Relaxed structures: Pnma Co2Si(100) on Fm-3m Al(111)

4 cells of Co2Si(100) on 15 of Al(111), with [02-1] along [3-41]; the film is strained by +0.7% and −0.1% in the plane and +0.0% along its normal. The learned potential PET-MAD placed the film on the substrate, for up to three pairs of terminations. DFT then relaxed up to 6 Å on each side of the interface, with the rest of the substrate held and the rest of the film rigid, and the same atoms of each slab alone.

The interface (90 Al, 80 Co and 40 Si atoms), relaxed in r2SCAN+rVV10:
210
Lattice="-2.8127 9.7434 0 -9.8444 -2.4359 0 0 0 38.4" pbc="T T F"
Al -8.44 -1.633 7.168
Al -9.846 0.803 7.168
Al -7.034 0.803 7.168
Al -4.221 0.803 7.168
Al -1.408 0.803 7.168
Al -11.252 3.239 7.168
Al -8.44 3.239 7.168
Al -5.627 3.239 7.168
Al -2.814 3.239 7.168
Al -9.846 5.675 7.168
Al -7.034 5.675 7.168
Al -4.221 5.675 7.168
Al -8.44 8.111 7.168
Al -5.627 8.11 7.168
Al -2.814 8.11 7.168
Al -9.843 -0.816 9.487
Al -7.03 -0.816 9.487
Al -4.217 -0.816 9.487
Al -8.437 1.62 9.487
Al -5.624 1.62 9.487
Al -2.811 1.62 9.487
Al -9.843 4.056 9.487
Al -7.03 4.056 9.487
Al -4.217 4.056 9.487
Al -1.405 4.056 9.487
Al -11.249 6.492 9.487
Al -8.437 6.492 9.487
Al -5.624 6.492 9.487
Al -2.811 6.492 9.487
Al -4.217 8.927 9.487
Al -8.438 0 11.783
Al -5.625 0 11.783
Al -2.813 0 11.783
Al 0 0 11.783
Al -9.844 2.436 11.783
Al -7.032 2.436 11.783
Al -4.219 2.436 11.783
Al -1.406 2.436 11.783
Al -11.251 4.872 11.783
Al -8.438 4.872 11.783
Al -5.625 4.872 11.783
Al -2.813 4.872 11.783
Al -9.844 7.308 11.783
Al -7.032 7.308 11.783
Al -4.219 7.308 11.783
Al -8.438 -1.624 14.08
Al -9.844 0.812 14.08
Al -7.032 0.812 14.08
Al -4.219 0.812 14.08
Al -1.406 0.812 14.08
Al -11.251 3.248 14.08
Al -8.438 3.248 14.08
Al -5.625 3.248 14.08
Al -2.813 3.248 14.08
Al -9.844 5.684 14.08
Al -7.032 5.684 14.08
Al -4.219 5.684 14.08
Al -8.438 8.119 14.08
Al -5.625 8.12 14.08
Al -2.813 8.12 14.08
Al -4.202 4.045 16.272
Al -9.836 4.196 16.266
Al -8.4 6.501 16.305
Al -7.077 -0.818 16.443
Al -4.26 -0.797 16.412
Al -8.416 1.518 16.4
Al -2.847 1.574 16.442
Al -1.402 4.05 16.39
Al -11.318 6.468 16.404
Al -4.254 8.866 16.37
Al -7.001 3.975 16.463
Al -5.595 6.441 16.477
Al -2.806 6.453 16.542
Al -5.614 1.628 16.735
Al -9.871 -0.896 17.163
Al -9.709 2.763 18.291
Al -8.293 5.061 18.643
Al -7.199 7.332 18.576
Al -1.789 2.679 18.734
Al -2.944 8.574 18.742
Al -2.395 0.063 18.757
Al -4.848 4.281 18.776
Al -10.836 7.746 18.753
Al -5.956 -0.463 19.044
Al -7.06 2.822 19.199
Al -2.295 5.295 19.26
Al -4.45 1.638 19.384
Al -4.924 7.039 19.449
Al -8.769 0.684 19.495
Al -10.598 5.047 19.578
Co -10.09 -1.279 19.748
Co -9.103 7.037 20.048
Co -6.445 5.337 20.114
Co -3.21 3.469 20.285
Co -3.793 -0.908 20.376
Co -6.705 0.992 20.626
Co -9.854 2.721 20.554
Co -2.98 7.078 20.59
Co -2.419 1.202 21.024
Co -11.63 6.726 21.05
Co -5.483 3.103 21.168
Co -8.686 4.83 21.228
Si -7.792 -1.036 21.264
Si -1.137 3.131 21.265
Si -4.337 5.129 21.292
Si -4.089 9.046 21.396
Si -7.445 6.866 21.483
Si -7.661 2.921 21.773
Si -4.521 1.11 21.856
Co -2.104 5.14 21.902
Co -5.244 7.084 21.891
Co -5.668 -0.879 21.979
Co -8.817 0.912 21.993
Si -10.817 4.759 21.991
Co -10.039 -1.205 22.408
Co -6.494 4.948 22.55
Co -9.625 6.77 22.545
Co -3.344 3.064 22.577
Co -3.219 -0.477 22.845
Co -2.971 7.511 22.935
Co -6.468 1.365 22.974
Co -9.615 3.143 22.953
Co -7.691 -0.756 23.562
Co -10.83 1.028 23.551
Si -2.14 1.463 23.648
Co -4.147 5.344 23.56
Si -5.307 3.338 23.687
Si -8.471 5.156 23.678
Si -11.641 6.997 23.658
Co -7.29 7.18 23.651
Si -5.489 -0.621 24.192
Si -8.655 1.193 24.232
Si -1.967 5.449 24.154
Si -5.108 7.304 24.174
Co -4.32 1.371 24.303
Co -7.489 3.211 24.308
Co -10.661 5.039 24.316
Co -3.967 9.299 24.321
Co -9.799 -0.8 24.905
Co -3.107 3.484 24.936
Co -6.261 5.305 24.937
Co -9.447 7.14 24.938
Co -3.5 -0.851 25.31
Co -6.672 0.962 25.338
Co -9.849 2.787 25.331
Co -3.151 7.047 25.323
Co -2.289 1.254 25.96
Co -5.453 3.08 25.96
Co -8.617 4.907 25.96
Co -11.782 6.734 25.96
Si -7.809 -1.006 26.086
Si -1.128 3.257 26.086
Si -4.293 5.084 26.086
Si -7.457 6.911 26.086
Si -4.47 1.127 26.567
Si -7.634 2.953 26.567
Si -10.798 4.78 26.567
Si -4.118 9.043 26.567
Co -5.63 -0.886 26.713
Co -8.794 0.941 26.713
Co -2.114 5.204 26.713
Co -5.278 7.031 26.713
Co -9.998 -1.141 27.331
Co -3.318 3.122 27.331
Co -6.482 4.949 27.331
Co -9.646 6.775 27.331
Co -3.293 -0.489 27.697
Co -6.457 1.338 27.697
Co -9.622 3.165 27.697
Co -2.942 7.427 27.697
Co -7.657 -0.739 28.364
Co -10.821 1.088 28.364
Si -2.137 1.511 28.404
Si -5.301 3.338 28.404
Si -8.466 5.165 28.404
Co -4.141 5.351 28.364
Si -11.63 6.991 28.404
Co -7.305 7.178 28.364
Si -5.496 -0.651 29.006
Si -8.66 1.176 29.006
Co -4.32 1.387 29
Co -7.484 3.213 29
Co -10.648 5.04 29
Si -1.98 5.438 29.006
Si -5.144 7.265 29.006
Co -3.968 9.303 29
Co -9.813 -0.824 29.764
Co -3.133 3.439 29.764
Co -6.298 5.266 29.764
Co -9.462 7.093 29.764
Co -3.461 -0.777 30.114
Co -6.625 1.049 30.114
Co -9.789 2.876 30.114
Co -3.109 7.139 30.114
Co -2.291 1.245 30.615
Co -5.456 3.072 30.615
Co -8.62 4.899 30.615
Co -11.784 6.726 30.615
Si -7.789 -0.969 30.759
Si -1.108 3.294 30.759
Si -4.273 5.121 30.759
Si -7.437 6.948 30.759
Si -4.492 1.086 31.219
Si -7.657 2.913 31.219
Si -10.821 4.74 31.219
Si -4.141 9.002 31.219
Co -5.615 -0.857 31.338
Co -8.779 0.97 31.338
Co -2.099 5.233 31.338
Co -5.263 7.06 31.338

The strained slab of Pnma Co2Si(100) alone (80 Co and 40 Si atoms), relaxed in r2SCAN+rVV10:
120
Lattice="-2.8127 9.7434 0 -9.8444 -2.4359 0 0 0 25.6" pbc="T T F"
Co -9.943 -1.08 7.324
Co -3.262 3.201 7.322
Co -6.424 5.014 7.321
Co -9.581 6.849 7.323
Co -6.658 0.955 7.57
Co -9.827 2.784 7.57
Co -3.144 7.046 7.572
Co -6.307 8.871 7.572
Si -7.784 -0.999 8.116
Si -1.112 3.267 8.114
Si -4.274 5.093 8.124
Si -7.434 6.916 8.121
Si -4.495 1.051 8.309
Si -7.663 2.872 8.311
Si -10.823 4.705 8.313
Si -4.142 8.97 8.307
Co -2.273 1.252 8.406
Co -5.438 3.076 8.407
Co -8.598 4.901 8.406
Co -11.761 6.73 8.407
Co -5.639 -0.934 8.867
Co -8.812 0.885 8.859
Co -2.126 5.157 8.868
Co -5.289 6.984 8.867
Co -9.997 -1.171 9.579
Co -3.317 3.096 9.578
Co -6.478 4.924 9.578
Co -9.641 6.748 9.578
Co -3.281 -0.499 9.863
Co -6.448 1.326 9.863
Co -9.608 3.151 9.863
Co -2.929 7.417 9.864
Co -7.662 -0.78 10.499
Co -10.826 1.046 10.498
Co -4.145 5.312 10.503
Co -7.309 7.138 10.502
Si -2.146 1.47 10.697
Si -5.309 3.297 10.697
Si -8.471 5.123 10.697
Si -11.636 6.949 10.697
Si -5.473 -0.642 11.106
Si -8.636 1.186 11.097
Si -1.956 5.446 11.107
Si -5.12 7.276 11.105
Co -4.328 1.344 11.284
Co -7.49 3.171 11.285
Co -10.654 4.996 11.284
Co -3.974 9.262 11.285
Co -9.776 -0.789 11.911
Co -3.097 3.471 11.911
Co -6.261 5.3 11.911
Co -9.425 7.125 11.911
Co -6.677 0.928 12.277
Co -9.839 2.753 12.277
Co -3.159 7.018 12.277
Co -6.324 8.845 12.277
Co -2.286 1.228 12.932
Co -5.45 3.055 12.932
Co -8.614 4.882 12.932
Co -11.778 6.709 12.932
Si -7.805 -1.031 13.058
Si -1.125 3.232 13.058
Si -4.289 5.059 13.058
Si -7.454 6.886 13.058
Si -4.466 1.101 13.539
Si -7.631 2.928 13.539
Si -10.795 4.755 13.539
Si -4.115 9.018 13.539
Co -5.627 -0.911 13.686
Co -8.791 0.916 13.686
Co -2.111 5.179 13.686
Co -5.275 7.006 13.686
Co -9.995 -1.166 14.303
Co -3.315 3.096 14.303
Co -6.479 4.923 14.303
Co -9.643 6.75 14.303
Co -3.29 -0.514 14.669
Co -6.454 1.313 14.669
Co -9.618 3.139 14.669
Co -2.938 7.402 14.669
Co -7.653 -0.764 15.337
Co -10.818 1.063 15.337
Co -4.137 5.325 15.337
Co -7.302 7.152 15.337
Si -2.134 1.486 15.376
Si -5.298 3.312 15.376
Si -8.462 5.139 15.376
Si -11.627 6.966 15.376
Si -5.492 -0.676 15.978
Si -8.657 1.15 15.978
Co -4.316 1.361 15.973
Co -7.481 3.188 15.973
Co -10.645 5.015 15.973
Si -1.976 5.413 15.978
Si -5.141 7.24 15.978
Co -3.965 9.278 15.973
Co -9.81 -0.849 16.736
Co -3.13 3.414 16.736
Co -6.294 5.241 16.736
Co -9.459 7.068 16.736
Co -3.457 -0.803 17.087
Co -6.622 1.024 17.087
Co -9.786 2.851 17.087
Co -3.106 7.114 17.087
Co -2.288 1.22 17.587
Co -5.452 3.047 17.587
Co -8.617 4.874 17.587
Co -11.781 6.701 17.587
Si -7.785 -0.994 17.731
Si -1.105 3.269 17.731
Si -4.269 5.095 17.731
Si -7.434 6.922 17.731
Si -4.489 1.061 18.192
Si -7.654 2.888 18.192
Si -10.818 4.715 18.192
Si -4.138 8.977 18.192
Co -5.612 -0.882 18.31
Co -8.776 0.945 18.31
Co -2.096 5.208 18.31
Co -5.26 7.034 18.31

The interface (90 Al, 80 Co and 40 Si atoms), relaxed in r2SCAN+rVV10:
210
Lattice="-2.8127 9.7434 0 -9.8444 -2.4359 0 0 0 38.4" pbc="T T F"
Al -8.44 -1.633 7.039
Al -9.846 0.803 7.039
Al -7.034 0.803 7.039
Al -4.221 0.803 7.039
Al -1.408 0.803 7.039
Al -11.252 3.239 7.039
Al -8.44 3.239 7.039
Al -5.627 3.239 7.039
Al -2.814 3.239 7.039
Al -9.846 5.675 7.039
Al -7.034 5.675 7.039
Al -4.221 5.675 7.039
Al -8.44 8.111 7.039
Al -5.627 8.11 7.039
Al -2.814 8.11 7.039
Al -9.843 -0.816 9.357
Al -7.03 -0.816 9.357
Al -4.217 -0.816 9.357
Al -8.437 1.62 9.357
Al -5.624 1.62 9.357
Al -2.811 1.62 9.357
Al -9.843 4.056 9.357
Al -7.03 4.056 9.357
Al -4.217 4.056 9.357
Al -1.405 4.056 9.357
Al -11.249 6.492 9.357
Al -8.437 6.492 9.357
Al -5.624 6.492 9.357
Al -2.811 6.492 9.357
Al -4.217 8.927 9.357
Al -8.438 0 11.653
Al -5.625 0 11.653
Al -2.813 0 11.653
Al 0 0 11.653
Al -9.844 2.436 11.653
Al -7.032 2.436 11.653
Al -4.219 2.436 11.653
Al -1.406 2.436 11.653
Al -11.251 4.872 11.653
Al -8.438 4.872 11.653
Al -5.625 4.872 11.653
Al -2.813 4.872 11.653
Al -9.844 7.308 11.653
Al -7.032 7.308 11.653
Al -4.219 7.308 11.653
Al -8.438 -1.624 13.95
Al -9.844 0.812 13.95
Al -7.032 0.812 13.95
Al -4.219 0.812 13.95
Al -1.406 0.812 13.95
Al -11.251 3.248 13.95
Al -8.438 3.248 13.95
Al -5.625 3.248 13.95
Al -2.813 3.248 13.95
Al -9.844 5.684 13.95
Al -7.032 5.684 13.95
Al -4.219 5.684 13.95
Al -8.438 8.119 13.95
Al -5.625 8.12 13.95
Al -2.813 8.12 13.95
Al -4.284 -0.862 16.217
Al -8.428 1.581 16.236
Al -4.138 4.022 16.233
Al -1.381 4.187 16.184
Al -8.469 6.498 16.244
Al -9.942 -0.814 16.283
Al -5.598 1.585 16.265
Al -2.859 1.6 16.252
Al -7.01 4.05 16.261
Al -11.268 6.524 16.323
Al -5.615 6.485 16.26
Al -4.236 8.947 16.309
Al -7.049 -0.809 16.355
Al -9.804 4.123 16.374
Al -2.79 6.543 16.501
Al -1.584 2.898 18.39
Al -5.165 4.967 18.432
Al -3.288 -0.165 18.525
Al -6.983 1.983 18.512
Al -9.735 2.45 18.547
Al -8.691 -0.227 18.581
Al -7.101 6.96 18.561
Al -4.341 7.437 18.633
Al -9.672 7.608 18.74
Al -0.8 0.326 18.845
Al -4.321 2.363 18.771
Al -7.832 4.328 18.904
Al -10.944 5.331 18.897
Al -2.485 5.521 19.231
Al -5.637 0.058 19.711
Co -2.456 1.674 20.062
Co -5.798 3.625 20.124
Co -11.634 7.372 20.125
Co -8.898 5.83 20.152
Co -10.992 1.627 20.514
Co -4.376 5.919 20.577
Co -7.802 -0.118 20.721
Co -7.495 7.845 20.676
Si -9.902 3.647 20.935
Si -3.152 7.882 20.933
Si -10.027 -0.356 21.08
Si -3.457 -0.06 21.095
Si -6.815 1.873 21.099
Si -3.389 3.905 21.133
Si -6.582 5.795 21.1
Si -9.647 7.693 21.437
Co -4.515 1.968 21.515
Co -1.233 0.115 21.56
Co -7.759 3.895 21.582
Co -10.84 5.601 21.606
Co -2.219 5.918 22.015
Co -5.689 -0.065 22.145
Co -8.927 1.73 22.078
Co -5.338 7.779 22.076
Co -2.102 2.441 22.415
Co -5.309 4.288 22.438
Co -8.813 -1.801 22.511
Co -8.438 6.114 22.527
Si -7.69 0.169 23.241
Co -3.319 0.347 23.233
Si -10.871 1.945 23.236
Co -6.516 2.193 23.236
Co -9.707 3.96 23.182
Si -4.163 6.198 23.223
Si -7.299 8.065 23.243
Co -3.002 8.214 23.174
Si -4.324 2.299 23.745
Si -1.139 0.452 23.779
Si -7.515 4.134 23.795
Si -10.66 5.939 23.804
Co -9.863 0.021 23.889
Co -3.186 4.268 23.863
Co -6.334 6.109 23.891
Co -9.497 7.959 23.884
Co -5.472 0.308 24.523
Co -8.656 2.115 24.504
Co -1.978 6.363 24.491
Co -5.125 8.201 24.502
Co -9.03 -2.208 24.911
Co -2.348 2.061 24.89
Co -5.516 3.892 24.896
Co -8.688 5.715 24.915
Co -7.818 -0.105 25.523
Co -10.987 1.721 25.523
Co -4.302 5.983 25.519
Co -7.47 7.815 25.524
Si -3.498 0.072 25.659
Si -6.663 1.899 25.659
Si -9.827 3.726 25.659
Si -3.147 7.988 25.659
Si -10.003 -0.232 26.154
Si -3.323 4.03 26.154
Si -6.487 5.857 26.154
Si -9.651 7.684 26.154
Co -1.318 0.199 26.279
Co -4.483 2.026 26.279
Co -7.647 3.853 26.279
Co -10.811 5.68 26.279
Co -5.689 -0.064 26.886
Co -8.853 1.763 26.886
Co -2.173 6.025 26.886
Co -5.337 7.852 26.886
Co -8.828 -1.849 27.287
Co -2.148 2.414 27.287
Co -5.312 4.241 27.287
Co -8.476 6.068 27.287
Co -3.348 0.334 27.942
Co -6.512 2.161 27.942
Co -9.676 3.988 27.942
Co -2.996 8.251 27.942
Si -7.674 0.149 27.971
Si -10.839 1.976 27.971
Si -4.159 6.238 27.971
Si -7.323 8.065 27.971
Co -9.845 0.045 28.603
Si -1.159 0.471 28.55
Si -4.323 2.298 28.55
Si -7.488 4.125 28.55
Co -3.164 4.308 28.603
Si -10.652 5.952 28.55
Co -6.329 6.134 28.603
Co -9.493 7.961 28.603
Co -5.474 0.305 29.257
Co -8.638 2.132 29.257
Co -1.958 6.395 29.257
Co -5.122 8.222 29.257
Co -8.993 -2.135 29.728
Co -2.313 2.128 29.728
Co -5.478 3.955 29.728
Co -8.642 5.781 29.728
Co -7.817 -0.098 30.205
Co -10.982 1.729 30.205
Co -4.301 5.991 30.205
Co -7.466 7.818 30.205
Si -3.513 0.046 30.561
Si -6.677 1.873 30.561
Si -9.841 3.7 30.561
Si -3.161 7.962 30.561
Si -10.011 -0.244 30.892
Co -1.312 0.204 30.886
Co -4.477 2.031 30.886
Co -7.641 3.858 30.886
Si -3.331 4.018 30.892
Co -10.805 5.685 30.886
Si -6.495 5.845 30.892
Si -9.659 7.672 30.892
Co -5.706 -0.098 31.465
Co -8.87 1.728 31.465
Co -2.19 5.991 31.465
Co -5.354 7.818 31.465

The strained slab of Pnma Co2Si(100) alone (80 Co and 40 Si atoms), relaxed in r2SCAN+rVV10:
120
Lattice="-2.8127 9.7434 0 -9.8444 -2.4359 0 0 0 25.6" pbc="T T F"
Co -2.383 2.002 7.22
Co -5.548 3.829 7.22
Co -8.712 5.656 7.22
Co -11.876 7.483 7.22
Co -7.832 -0.129 7.8
Si -3.515 0.043 7.781
Co -10.997 1.698 7.8
Si -6.679 1.87 7.781
Si -9.844 3.696 7.781
Co -4.317 5.961 7.8
Co -7.481 7.788 7.8
Si -3.163 7.959 7.781
Si -10.017 -0.258 8.135
Si -3.337 4.005 8.133
Si -6.501 5.831 8.134
Si -9.665 7.658 8.133
Co -1.308 0.211 8.5
Co -4.473 2.038 8.499
Co -7.637 3.864 8.5
Co -10.801 5.691 8.5
Co -5.644 0.008 8.958
Co -8.809 1.835 8.958
Co -2.128 6.098 8.958
Co -5.293 7.925 8.958
Co -8.82 -1.84 9.438
Co -2.141 2.423 9.438
Co -5.305 4.25 9.438
Co -8.469 6.076 9.438
Si -7.666 0.16 10.122
Co -3.341 0.344 10.079
Si -10.831 1.987 10.122
Co -6.505 2.17 10.079
Co -9.67 3.997 10.079
Si -4.15 6.249 10.122
Si -7.315 8.076 10.122
Co -2.989 8.26 10.079
Si -1.165 0.46 10.719
Si -4.329 2.287 10.719
Si -7.493 4.114 10.719
Si -10.657 5.941 10.719
Co -9.851 0.029 10.76
Co -3.171 4.292 10.76
Co -6.335 6.119 10.76
Co -9.499 7.945 10.76
Co -5.479 0.293 11.382
Co -8.644 2.12 11.382
Co -1.964 6.383 11.382
Co -5.128 8.21 11.382
Co -9.034 -2.209 11.823
Co -2.354 2.054 11.823
Co -5.519 3.881 11.823
Co -8.683 5.708 11.823
Co -7.819 -0.104 12.406
Co -10.983 1.722 12.406
Co -4.303 5.985 12.406
Co -7.467 7.812 12.406
Si -3.498 0.07 12.558
Si -6.663 1.897 12.558
Si -9.827 3.724 12.558
Si -3.147 7.986 12.558
Si -10.003 -0.235 13.053
Si -3.322 4.028 13.053
Si -6.487 5.855 13.053
Si -9.651 7.682 13.053
Co -1.318 0.197 13.179
Co -4.482 2.024 13.179
Co -7.647 3.851 13.179
Co -10.811 5.678 13.179
Co -5.689 -0.066 13.786
Co -8.853 1.76 13.786
Co -2.173 6.023 13.786
Co -5.337 7.85 13.786
Co -8.828 -1.851 14.186
Co -2.148 2.412 14.186
Co -5.312 4.239 14.186
Co -8.476 6.066 14.186
Co -3.348 0.332 14.841
Co -6.512 2.159 14.841
Co -9.676 3.986 14.841
Co -2.996 8.249 14.841
Si -7.674 0.147 14.87
Si -10.838 1.974 14.87
Si -4.158 6.236 14.87
Si -7.323 8.063 14.87
Si -1.159 0.469 15.45
Si -4.323 2.296 15.45
Si -7.487 4.123 15.45
Si -10.652 5.949 15.45
Co -9.844 0.043 15.502
Co -3.164 4.305 15.502
Co -6.328 6.132 15.502
Co -9.493 7.959 15.502
Co -5.474 0.303 16.157
Co -8.638 2.13 16.157
Co -1.958 6.393 16.157
Co -5.122 8.22 16.157
Co -8.993 -2.137 16.628
Co -2.313 2.126 16.628
Co -5.477 3.952 16.628
Co -8.642 5.779 16.628
Co -7.817 -0.1 17.104
Co -10.981 1.727 17.104
Co -4.301 5.989 17.104
Co -7.465 7.816 17.104
Si -3.513 0.044 17.46
Si -6.677 1.871 17.46
Si -9.841 3.698 17.46
Si -3.161 7.96 17.46
Si -10.011 -0.247 17.791
Co -1.312 0.202 17.785
Co -4.476 2.029 17.785
Co -7.641 3.856 17.785
Si -3.331 4.016 17.791
Co -10.805 5.683 17.785
Si -6.495 5.843 17.791
Si -9.659 7.67 17.791
Co -5.705 -0.1 18.365
Co -8.87 1.726 18.365
Co -2.19 5.989 18.365
Co -5.354 7.816 18.365

The interface (90 Al, 80 Co and 40 Si atoms), relaxed in r2SCAN+rVV10:
210
Lattice="-2.8127 9.7434 0 -9.8444 -2.4359 0 0 0 38.4" pbc="T T F"
Al -8.44 -1.633 7.01
Al -9.846 0.803 7.01
Al -7.034 0.803 7.01
Al -4.221 0.803 7.01
Al -1.408 0.803 7.01
Al -11.252 3.239 7.01
Al -8.44 3.239 7.01
Al -5.627 3.239 7.01
Al -2.814 3.239 7.01
Al -9.846 5.675 7.01
Al -7.034 5.675 7.01
Al -4.221 5.675 7.01
Al -8.44 8.111 7.01
Al -5.627 8.11 7.01
Al -2.814 8.11 7.01
Al -9.843 -0.816 9.328
Al -7.03 -0.816 9.328
Al -4.217 -0.816 9.328
Al -8.437 1.62 9.328
Al -5.624 1.62 9.328
Al -2.811 1.62 9.328
Al -9.843 4.056 9.328
Al -7.03 4.056 9.328
Al -4.217 4.056 9.328
Al -1.405 4.056 9.328
Al -11.249 6.492 9.328
Al -8.437 6.492 9.328
Al -5.624 6.492 9.328
Al -2.811 6.492 9.328
Al -4.217 8.927 9.328
Al -8.438 0 11.624
Al -5.625 0 11.624
Al -2.813 0 11.624
Al 0 0 11.624
Al -9.844 2.436 11.624
Al -7.032 2.436 11.624
Al -4.219 2.436 11.624
Al -1.406 2.436 11.624
Al -11.251 4.872 11.624
Al -8.438 4.872 11.624
Al -5.625 4.872 11.624
Al -2.813 4.872 11.624
Al -9.844 7.308 11.624
Al -7.032 7.308 11.624
Al -4.219 7.308 11.624
Al -8.438 -1.624 13.921
Al -9.844 0.812 13.921
Al -7.032 0.812 13.921
Al -4.219 0.812 13.921
Al -1.406 0.812 13.921
Al -11.251 3.248 13.921
Al -8.438 3.248 13.921
Al -5.625 3.248 13.921
Al -2.813 3.248 13.921
Al -9.844 5.684 13.921
Al -7.032 5.684 13.921
Al -4.219 5.684 13.921
Al -8.438 8.119 13.921
Al -5.625 8.12 13.921
Al -2.813 8.12 13.921
Al -9.91 -0.852 16.153
Al -7.045 -0.706 16.195
Al -5.63 1.672 16.22
Al -4.2 4.01 16.166
Al -1.339 4.024 16.242
Al -7.029 4.097 16.21
Al -11.286 6.476 16.249
Al -8.423 6.539 16.229
Al -2.782 6.46 16.18
Al -5.644 6.564 16.216
Al -2.815 1.561 16.273
Al -8.409 1.722 16.288
Al -9.857 4.112 16.333
Al -4.246 8.885 16.331
Al -4.275 -0.829 16.479
Al -8.7 -0.009 18.326
Al -2.758 4.712 18.349
Al -5.448 5 18.345
Al -9.88 7.5 18.341
Al -4.264 2.429 18.499
Al -8.322 5.103 18.545
Al -2.806 9.714 18.503
Al -6.081 0.535 18.622
Al -9.799 2.569 18.607
Al -3.636 7.227 18.607
Al -2.878 -0.127 18.741
Al -1.516 2.345 18.66
Al -7.059 7.335 19.161
Al -7.342 2.921 19.714
Al -10.744 4.894 19.68
Co -9.786 -0.972 20.302
Co -3.044 3.265 20.331
Co -6.408 5.112 20.371
Co -9.313 6.79 20.385
Si -5.54 -0.873 20.69
Si -8.669 0.906 20.71
Si -1.963 5.181 20.702
Si -5.081 6.977 20.691
Co -3.278 -0.741 21.036
Co -6.421 1.16 21.038
Si -2.105 1.311 21.033
Co -9.575 2.959 21.049
Si -5.165 3.261 21.046
Co -2.878 7.26 21.032
Si -11.534 6.938 21.06
Si -8.423 4.97 21.263
Co -7.602 -0.936 21.791
Co -10.779 0.886 21.795
Co -4.104 5.172 21.789
Co -7.249 7.004 21.808
Co -4.056 1.591 22.111
Co -3.696 9.51 22.113
Co -7.178 3.384 22.158
Co -10.42 5.247 22.153
Si -9.6 -0.709 22.921
Co -5.266 -0.502 22.853
Co -8.427 1.304 22.872
Si -2.913 3.548 22.916
Si -6.072 5.397 22.934
Co -1.752 5.569 22.87
Si -9.231 7.216 22.933
Co -4.899 7.407 22.853
Si -3.073 -0.373 23.347
Si -6.23 1.452 23.374
Si -9.404 3.272 23.383
Si -2.725 7.546 23.369
Co -1.929 1.609 23.53
Co -5.08 3.448 23.533
Co -11.415 7.103 23.532
Co -8.251 5.267 23.561
Co -7.387 -0.542 24.195
Co -10.555 1.28 24.193
Co -3.87 5.55 24.194
Co -7.03 7.387 24.197
Co -4.269 1.199 24.544
Co -3.924 9.119 24.542
Co -7.435 3.019 24.558
Co -10.61 4.851 24.556
Co -9.735 -0.952 25.194
Co -3.053 3.31 25.192
Co -6.215 5.139 25.2
Co -9.382 6.965 25.198
Si -5.413 -0.772 25.333
Si -8.58 1.049 25.336
Si -1.899 5.31 25.337
Si -5.059 7.144 25.331
Si -2.073 1.353 25.811
Si -5.237 3.18 25.811
Si -8.402 5.007 25.811
Si -11.566 6.834 25.811
Co -3.233 -0.651 25.937
Co -6.397 1.176 25.937
Co -9.561 3.002 25.937
Co -2.881 7.265 25.937
Co -7.613 -0.932 26.583
Co -10.777 0.894 26.583
Co -4.097 5.157 26.583
Co -7.261 6.984 26.583
Co -4.042 1.599 26.933
Co -7.207 3.426 26.933
Co -10.371 5.253 26.933
Co -3.691 9.516 26.933
Co -5.27 -0.529 27.583
Co -8.434 1.298 27.583
Co -1.754 5.56 27.583
Co -4.918 7.387 27.583
Si -9.588 -0.699 27.732
Si -2.908 3.563 27.732
Si -6.072 5.39 27.732
Si -9.236 7.217 27.732
Si -3.08 -0.39 28.153
Si -6.244 1.437 28.153
Si -9.409 3.263 28.153
Si -2.728 7.526 28.153
Co -1.92 1.621 28.37
Co -5.085 3.448 28.37
Co -8.249 5.275 28.37
Co -11.413 7.102 28.37
Co -7.378 -0.528 28.989
Co -10.542 1.299 28.989
Co -3.862 5.562 28.989
Co -7.026 7.389 28.989
Co -4.264 1.213 29.269
Co -7.429 3.04 29.269
Co -10.593 4.866 29.269
Co -3.913 9.129 29.269
Co -9.743 -0.969 29.993
Co -3.063 3.294 29.993
Co -6.227 5.121 29.993
Co -9.392 6.948 29.993
Si -5.433 -0.812 30.475
Co -3.204 -0.604 30.477
Si -8.598 1.014 30.475
Co -6.369 1.223 30.477
Co -9.533 3.05 30.477
Si -1.917 5.277 30.475
Si -5.082 7.104 30.475
Co -2.853 7.313 30.477
Si -2.037 1.418 30.734
Si -5.201 3.245 30.734
Si -8.365 5.072 30.734
Si -11.529 6.899 30.734
Co -7.584 -0.884 31.261
Co -10.748 0.943 31.261
Co -4.068 5.206 31.261
Co -7.232 7.033 31.261
Co -4.204 1.317 31.502
Co -7.368 3.144 31.502
Co -10.532 4.971 31.502
Co -3.852 9.234 31.502
